Relaxed crystal structures

MnCuAs (Pnma), relaxed in PBE:
{"group": "Pnma", "cell": {"a": 6.435, "b": 3.797, "c": 7.276}, "sites": [["Mn", "4c", 0.045, 0.25, 0.1735], ["Cu", "4c", 0.123, 0.25, 0.5556], ["As", "4c", 0.2381, 0.25, 0.8721]]}

MnAu2 (Pnma), relaxed in r2SCAN:
{"group": "Pnma", "cell": {"a": 5.061, "b": 4.694, "c": 8.495}, "sites": [["Au", "4c", 0.1487, 0.25, 0.1733], ["Au", "4c", 0.1643, 0.25, 0.514], ["Mn", "4c", 0.1619, 0.25, 0.8447]]}

MnPt2 (Pnma), relaxed in r2SCAN:
{"group": "Pnma", "cell": {"a": 5.525, "b": 3.933, "c": 8.25}, "sites": [["Pt", "4c", 0.113, 0.25, 0.2402], ["Pt", "4c", 0.1298, 0.25, 0.5803], ["Mn", "4c", 0.1348, 0.25, 0.9108]]}

MgMnPt (Pnma), relaxed in r2SCAN:
{"group": "Pnma", "cell": {"a": 5.251, "b": 4.396, "c": 8.356}, "sites": [["Mn", "4c", 0.0877, 0.25, 0.195], ["Mg", "4c", 0.1805, 0.25, 0.5369], ["Pt", "4c", 0.1939, 0.25, 0.856]]}

MnCuAu (Pnma), relaxed in r2SCAN:
{"group": "Pnma", "cell": {"a": 6.097, "b": 3.502, "c": 8.282}, "sites": [["Mn", "4c", 0.1172, 0.25, 0.2457], ["Cu", "4c", 0.1112, 0.25, 0.582], ["Au", "4c", 0.1474, 0.25, 0.913]]}

MnAgAu (Pnma), relaxed in r2SCAN:
{"group": "Pnma", "cell": {"a": 6.56, "b": 3.454, "c": 8.837}, "sites": [["Mn", "4c", 0.1252, 0.25, 0.2484], ["Ag", "4c", 0.1271, 0.25, 0.5819], ["Au", "4c", 0.124, 0.25, 0.9042]]}

MnAuZn (Pnma), relaxed in r2SCAN:
{"group": "Pnma", "cell": {"a": 5.86, "b": 3.842, "c": 8.284}, "sites": [["Mn", "4c", 0.1085, 0.25, 0.2449], ["Zn", "4c", 0.1324, 0.25, 0.5816], ["Au", "4c", 0.1521, 0.25, 0.9118]]}

MnAu2 (Pnma), relaxed in r2SCAN:
{"group": "Pnma", "cell": {"a": 5.746, "b": 4.112, "c": 8.546}, "sites": [["Au", "4c", 0.1065, 0.25, 0.239], ["Au", "4c", 0.1454, 0.25, 0.5765], ["Mn", "4c", 0.1408, 0.25, 0.9109]]}

MnPtZn (Pnma), relaxed in r2SCAN:
{"group": "Pnma", "cell": {"a": 5.549, "b": 3.858, "c": 8.102}, "sites": [["Mn", "4c", 0.0984, 0.25, 0.245], ["Zn", "4c", 0.1448, 0.25, 0.5818], ["Pt", "4c", 0.1554, 0.25, 0.9114]]}

MnAgZn (Pnma), relaxed in r2SCAN:
{"group": "Pnma", "cell": {"a": 5.853, "b": 3.814, "c": 8.378}, "sites": [["Mn", "4c", 0.118, 0.25, 0.2501], ["Zn", "4c", 0.1257, 0.25, 0.5828], ["Ag", "4c", 0.1366, 0.25, 0.916]]}

MnRh2 (Pnma), relaxed in r2SCAN:
{"group": "Pnma", "cell": {"a": 5.351, "b": 3.848, "c": 7.991}, "sites": [["Rh", "4c", 0.1158, 0.25, 0.2462], ["Rh", "4c", 0.1322, 0.25, 0.5826], ["Mn", "4c", 0.1324, 0.25, 0.9108]]}

MnNi2 (Pnma), relaxed in r2SCAN:
{"group": "Pnma", "cell": {"a": 4.99, "b": 3.722, "c": 7.485}, "sites": [["Ni", "4c", 0.0981, 0.25, 0.2473], ["Ni", "4c", 0.1388, 0.25, 0.5754], ["Mn", "4c", 0.1464, 0.25, 0.9047]]}
